Relaxed structures: PbMoF6

In PbMoF6, every Mo atom was replaced by V, Cr or W. Each began in the structure of PbMoF6, and the atoms and the lattice relaxed within its symmetry.

PbMoF6 (R-3), spin-polarized, relaxed in PBEsol (Quantum ESPRESSO):
{"group": "R-3", "cell": {"a": 5.808, "c": 15.339}, "sites": [["F", "18f", 0.0363, 0.7464, 0.5742], ["Mo", "3b", 0, 0, 0.5], ["Pb", "3a", 0, 0, 0]]}

PbVF6 (R-3), spin-polarized, relaxed in PBEsol (Quantum ESPRESSO):
{"group": "R-3", "cell": {"a": 5.525, "c": 14.895}, "sites": [["F", "18f", 0.007, 0.2749, 0.572], ["Pb", "3a", 0, 0, 0], ["V", "3b", 0, 0, 0.5]]}

PbVF6 (R-3), held on the lattice of PbMoF6, spin-polarized, relaxed in PBEsol (Quantum ESPRESSO):
{"group": "R-3", "cell": {"a": 5.808, "c": 15.338}, "sites": [["F", "18f", 0.0472, 0.5962, 0.2369], ["Pb", "3a", 0, 0, 0], ["V", "3b", 0, 0, 0.5]]}
